Relaxed structures: Pa-3 PdAs2(110) on P4/mmm Sr2Nb5O9(001)

2 cells of PdAs2(110) on 6 of Sr2Nb5O9(001), with [1-10] along [100]; the film is strained by +3.3% and −2.6% in the plane and +0.4% along its normal. The learned potential PET-MAD placed the film on the substrate, for up to three pairs of terminations. DFT then relaxed up to 6 Å on each side of the interface, with the rest of the substrate held and the rest of the film rigid, and the same atoms of each slab alone.

The interface (48 As, 30 Nb, 54 O, 24 Pd and 12 Sr atoms), relaxed in r2SCAN+rVV10:
168
Lattice="8.28 0 0 0 12.4201 0 0 0 38.4" pbc="T T F"
O 2.065 0.003 6.993
O 6.205 0.003 6.993
O 0.001 2.073 6.995
O 4.141 2.073 6.995
O 2.065 4.143 6.993
O 6.205 4.143 6.993
O 0.001 6.213 6.995
O 4.141 6.213 6.995
O 2.065 8.283 6.993
O 6.205 8.283 6.993
O 0.001 10.353 6.995
O 4.141 10.353 6.995
Nb 2.075 2.077 7.114
Nb 6.215 2.077 7.114
Nb 2.075 6.217 7.114
Nb 6.215 6.217 7.114
Nb 2.075 10.357 7.114
Nb 6.215 10.357 7.114
Nb 0.001 2.069 9.053
Nb 4.141 2.069 9.053
Nb 2.073 4.134 9.054
Nb 6.213 4.134 9.054
Nb 0.001 6.209 9.053
Nb 4.141 6.209 9.053
Nb 2.073 8.274 9.054
Nb 6.213 8.274 9.054
Nb 0.001 10.349 9.053
Nb 4.141 10.349 9.053
Nb 2.073 12.414 9.054
Nb 6.213 12.414 9.054
O 0.001 -0.001 9.177
O 4.141 -0.001 9.177
O 0.001 4.139 9.177
O 4.141 4.139 9.177
O 0.001 8.279 9.177
O 4.141 8.279 9.177
Nb 2.072 2.071 11.093
Nb 6.212 2.071 11.093
Nb 2.072 6.21 11.093
Nb 6.212 6.21 11.093
Nb 2.072 10.351 11.093
Nb 6.212 10.351 11.093
O 2.07 0 11.243
O 6.21 0 11.243
O 0 2.07 11.243
O 4.14 2.07 11.243
O 2.07 4.14 11.243
O 6.21 4.14 11.243
O 0 6.21 11.243
O 4.14 6.21 11.243
O 2.07 8.28 11.243
O 6.21 8.28 11.243
O 0 10.35 11.243
O 4.14 10.35 11.243
Sr 4.121 8.337 13.029
Sr 4.089 0.046 13.084
Sr 8.166 0.108 13.12
O 6.079 2.082 13.143
Sr 4.123 4.146 13.078
Sr 8.192 4.201 13.077
Sr 8.183 8.301 13.099
O 2.393 10.273 13.12
O 2.341 2.164 13.178
O 2.019 6.099 13.179
O 6.206 6.254 13.184
O 6.095 10.261 13.161
O 0.043 2.196 14.661
O 0.011 10.398 14.662
O 2.026 0.004 14.842
O 1.93 8.313 14.941
O 6.154 0.046 14.955
O 6.114 4.142 15.006
Nb 1.918 10.458 14.996
Nb 1.949 2.146 15.133
Nb 6.131 2.124 15.127
Nb 1.924 6.286 15.134
O 4.064 6.297 15.086
Nb 6.167 10.459 15.144
O 8.19 6.243 15.154
Nb 6.104 6.289 15.178
O 6.143 8.32 15.235
O 1.979 4.165 15.339
O 4.178 10.457 15.313
O 4.147 2.081 15.376
O 6.874 2.076 16.825
Sr 3.79 8.386 16.795
O 1.784 1.641 16.921
O 1.972 10.3 16.875
O 6.832 10.529 16.875
O 6.097 5.949 17.038
O 2.11 6.478 17.023
Sr 3.691 0.019 17.138
Sr 7.993 4.244 17.054
Sr 3.885 4.578 17.186
Sr 8.251 8.522 17.23
Sr 8.115 0.101 17.571
As 5.179 2.425 18.986
As 5.51 8.768 19.173
As 1.258 4.178 19.813
As 1.178 10.357 19.806
Pd 5.902 0.305 20.006
Pd 2.191 6.446 20.012
Pd 6.013 6.514 20.005
As 3.081 8.774 20.083
Pd 2.031 0.214 20.157
As 2.988 2.481 20.166
As 6.147 4.088 20.681
As 6.221 10.389 20.793
As 8.101 1.073 20.932
As 8.255 7.265 20.886
Pd 0.028 3.38 21.937
As 3.275 5.681 22.043
Pd 0.081 9.578 21.962
As 3.331 11.897 22.087
As 5.158 1.05 22.223
Pd 4.171 3.351 22.171
As 5.134 7.21 22.16
Pd 4.222 9.569 22.172
As 0.041 5.762 22.865
As 0.064 11.973 22.9
As 2.066 2.624 23.245
As 2.101 8.833 23.243
As 7.263 2.644 24.147
Pd 2.12 0.278 24.18
Pd 6.314 0.26 24.223
As 5.35 4.117 24.223
Pd 2.106 6.486 24.164
Pd 6.306 6.469 24.196
As 7.268 8.839 24.15
As 5.366 10.32 24.233
As 2.149 4.127 25.153
As 2.149 10.337 25.153
As 4.223 1.022 25.362
As 4.223 7.232 25.362
As 0.974 1.02 26.298
Pd 0.047 3.381 26.312
Pd 4.245 3.385 26.347
As 0.974 7.23 26.298
Pd 0.047 9.591 26.312
Pd 4.245 9.595 26.347
As 7.344 5.753 26.373
As 7.344 11.963 26.373
As 4.274 5.748 27.299
As 4.274 11.958 27.299
As 6.308 2.675 27.634
As 6.308 8.885 27.634
Pd 2.146 0.283 28.347
As 1.249 4.152 28.323
Pd 2.146 6.493 28.347
As 1.249 10.362 28.323
As 3.081 2.581 28.435
As 3.081 8.791 28.435
Pd 6.289 0.281 28.589
Pd 6.289 6.492 28.589
As 6.397 4.145 29.623
As 6.397 10.355 29.623
As 0.141 1.071 29.774
As 0.141 7.281 29.774
Pd 4.196 3.311 30.431
Pd 4.196 9.521 30.431
Pd 0.362 3.501 30.454
As 3.271 5.623 30.458
Pd 0.362 9.711 30.454
As 3.271 11.833 30.458
As 5.077 1.079 30.703
As 5.077 7.288 30.703
As 0.99 5.674 31.45
As 0.99 11.884 31.45

The strained slab of Pa-3 PdAs2(110) alone (48 As and 24 Pd atoms), relaxed in r2SCAN+rVV10:
72
Lattice="8.28 0 0 0 12.4201 0 0 0 25.6" pbc="T T F"
As 5.464 2.601 6.603
As 5.464 8.811 6.603
As 1.317 4.259 7.391
As 1.317 10.469 7.391
Pd 6.051 0.414 7.626
As 3.163 2.603 7.596
Pd 6.051 6.625 7.626
As 3.163 8.813 7.596
Pd 2.219 0.286 7.652
Pd 2.219 6.497 7.652
As 6.236 4.183 8.327
As 6.236 10.393 8.327
As 0.024 1.109 8.438
As 0.024 7.319 8.438
Pd 0.112 3.42 9.483
Pd 0.112 9.63 9.483
As 3.294 5.701 9.631
As 3.294 11.912 9.631
As 5.12 1.06 9.727
Pd 4.233 3.399 9.711
As 5.12 7.27 9.727
Pd 4.233 9.61 9.711
As 0.072 5.822 10.416
As 0.072 12.032 10.416
As 2.117 2.66 10.775
As 2.117 8.87 10.775
Pd 2.116 0.309 11.719
Pd 6.32 0.297 11.742
As 7.291 2.666 11.684
Pd 2.116 6.52 11.719
Pd 6.32 6.508 11.742
As 7.291 8.876 11.684
As 5.388 4.149 11.781
As 5.388 10.358 11.781
As 2.163 4.157 12.691
As 2.163 10.367 12.691
As 4.237 1.053 12.9
As 4.237 7.263 12.9
As 0.988 1.05 13.836
As 0.988 7.26 13.836
Pd 0.061 3.411 13.85
Pd 4.258 3.416 13.885
As 7.358 5.783 13.911
Pd 0.061 9.621 13.85
Pd 4.258 9.626 13.885
As 7.358 11.993 13.911
As 4.288 5.778 14.837
As 4.288 11.988 14.837
As 6.322 2.705 15.172
As 6.322 8.915 15.172
Pd 2.159 0.313 15.885
As 1.263 4.182 15.861
Pd 2.159 6.523 15.885
As 1.263 10.392 15.861
As 3.095 2.611 15.973
As 3.095 8.821 15.973
Pd 6.303 0.312 16.127
Pd 6.303 6.522 16.127
As 6.41 4.176 17.161
As 6.41 10.386 17.161
As 0.155 1.101 17.312
As 0.155 7.311 17.312
Pd 4.21 3.341 17.969
Pd 0.376 3.531 17.992
As 3.285 5.654 17.996
Pd 4.21 9.551 17.969
Pd 0.376 9.741 17.992
As 3.285 11.864 17.996
As 5.091 1.109 18.241
As 5.091 7.319 18.241
As 1.004 5.705 18.988
As 1.004 11.915 18.988

The interface (48 As, 30 Nb, 54 O, 24 Pd and 12 Sr atoms), relaxed in r2SCAN+rVV10:
168
Lattice="8.28 0 0 0 12.4201 0 0 0 38.4" pbc="T T F"
O 2.045 2.054 6.934
O 6.185 2.054 6.934
O 2.045 6.194 6.934
O 6.185 6.194 6.934
O 2.045 10.334 6.934
O 6.185 10.334 6.934
Sr 0.017 0.004 7.271
Sr 4.157 0.004 7.271
Sr 0.017 4.144 7.271
Sr 4.157 4.144 7.271
Sr 0.017 8.284 7.271
Sr 4.157 8.284 7.271
Nb 2.071 2.069 8.884
O 4.137 2.071 8.882
Nb 6.211 2.069 8.884
O 8.277 2.071 8.882
O 2.075 4.136 8.881
O 6.215 4.136 8.881
Nb 2.071 6.209 8.884
O 4.137 6.211 8.882
Nb 6.211 6.209 8.884
O 8.277 6.211 8.882
O 2.075 8.276 8.881
O 6.215 8.276 8.881
Nb 2.071 10.349 8.884
Nb 6.211 10.349 8.884
O 4.137 10.351 8.882
O 8.277 10.351 8.882
O 2.075 12.416 8.881
O 6.215 12.416 8.881
O 2.061 2.063 10.838
O 6.201 2.063 10.838
O 2.061 6.204 10.838
O 6.201 6.204 10.838
O 2.061 10.344 10.838
O 6.201 10.344 10.838
Sr 0.005 0.003 11.066
Sr 4.145 0.003 11.066
Sr 0.005 4.143 11.066
Sr 4.145 4.143 11.066
Sr 0.005 8.284 11.066
Sr 4.145 8.284 11.066
O 6.211 -0.001 12.726
O 6.212 4.138 12.747
O 0 2.068 12.773
O 4.13 2.066 12.768
O 2.073 4.133 12.782
O 0.001 6.207 12.773
O 4.134 6.207 12.765
O 2.072 8.279 12.767
O 6.213 8.275 12.759
O 0 10.348 12.787
O 4.134 10.351 12.783
O 2.07 12.417 12.786
Nb 6.203 2.071 12.944
Nb 2.064 6.208 12.944
Nb 6.209 6.205 12.948
Nb 6.206 10.345 12.943
Nb 2.062 2.063 12.95
Nb 2.068 10.345 12.95
O 4.132 4.135 14.87
Nb 6.202 4.133 14.912
O 8.272 4.136 14.88
Nb 4.136 6.208 14.945
O 0.003 8.28 14.881
O 4.142 8.28 14.874
Nb 6.212 8.293 14.934
O 4.129 12.413 14.883
Nb 6.201 12.405 14.896
O 8.277 12.414 14.876
Nb 0.013 2.062 14.956
Nb 4.13 2.064 14.955
Nb 2.06 4.134 14.975
Nb 0.023 6.211 14.951
Nb 2.074 8.283 14.962
Nb 0.012 10.348 14.98
Nb 4.14 10.348 14.98
Nb 2.063 12.412 14.982
O 6.22 12.388 16.883
O 4.1 2.07 16.986
Nb 6.171 2.072 16.994
O 8.231 2.061 16.992
O 2.058 4.143 17.016
O 6.21 4.116 16.968
Nb 2.058 6.187 17.015
O 4.135 6.195 16.964
Nb 6.204 6.217 16.969
O 8.278 6.213 17.001
O 2.109 8.262 16.972
O 6.221 8.312 16.96
O 4.137 10.346 17.023
O 8.278 10.341 17.027
O 2.054 12.414 17.032
Nb 2.018 2.07 17.059
Nb 2.051 10.342 17.071
Nb 6.205 10.345 17.053
As 5.854 0.858 19.322
As 5.769 6.872 19.418
As 1.756 2.384 19.807
As 1.604 8.713 19.845
Pd 6.462 10.986 20.003
Pd 2.543 4.707 20.074
As 3.399 7.027 20.15
Pd 2.558 10.909 20.102
As 3.534 0.773 20.18
Pd 6.439 4.725 20.247
As 6.602 8.649 20.843
As 6.659 2.381 20.998
As 0.397 5.497 20.977
As 0.37 11.701 20.971
Pd 0.507 1.584 22.026
Pd 0.474 7.84 22.009
As 3.66 3.904 22.112
As 3.692 10.148 22.137
As 5.573 11.657 22.238
Pd 4.615 1.581 22.28
As 5.47 5.476 22.317
Pd 4.582 7.829 22.25
As 0.485 4.01 22.968
As 0.474 10.22 22.964
As 2.513 0.839 23.331
As 2.48 7.069 23.311
As 7.698 0.863 24.222
As 7.678 7.085 24.225
As 5.786 2.349 24.322
Pd 2.523 4.723 24.251
Pd 6.73 4.71 24.29
As 5.771 8.563 24.303
Pd 2.533 10.923 24.261
Pd 6.724 10.908 24.285
As 2.57 2.356 25.232
As 2.57 8.566 25.232
As 4.645 5.461 25.441
As 4.645 11.671 25.441
Pd 0.469 1.61 26.391
Pd 4.666 1.615 26.426
As 1.396 5.459 26.377
Pd 0.469 7.82 26.391
Pd 4.666 7.825 26.426
As 1.396 11.669 26.377
As 7.766 3.982 26.452
As 7.766 10.192 26.452
As 4.695 3.977 27.378
As 4.695 10.187 27.378
As 6.729 0.904 27.713
As 6.729 7.114 27.713
As 1.671 2.381 28.402
Pd 2.567 4.722 28.426
As 1.671 8.591 28.402
Pd 2.567 10.932 28.426
As 3.502 0.81 28.514
As 3.502 7.02 28.514
Pd 6.711 4.721 28.668
Pd 6.711 10.931 28.668
As 6.818 2.374 29.702
As 6.818 8.584 29.702
As 0.563 5.51 29.853
As 0.563 11.72 29.853
Pd 4.617 1.54 30.511
Pd 0.783 1.73 30.533
As 3.692 3.852 30.537
Pd 4.617 7.75 30.511
Pd 0.783 7.94 30.533
As 3.692 10.062 30.537
As 5.499 5.518 30.782
As 5.499 11.728 30.782
As 1.411 3.903 31.529
As 1.411 10.113 31.529
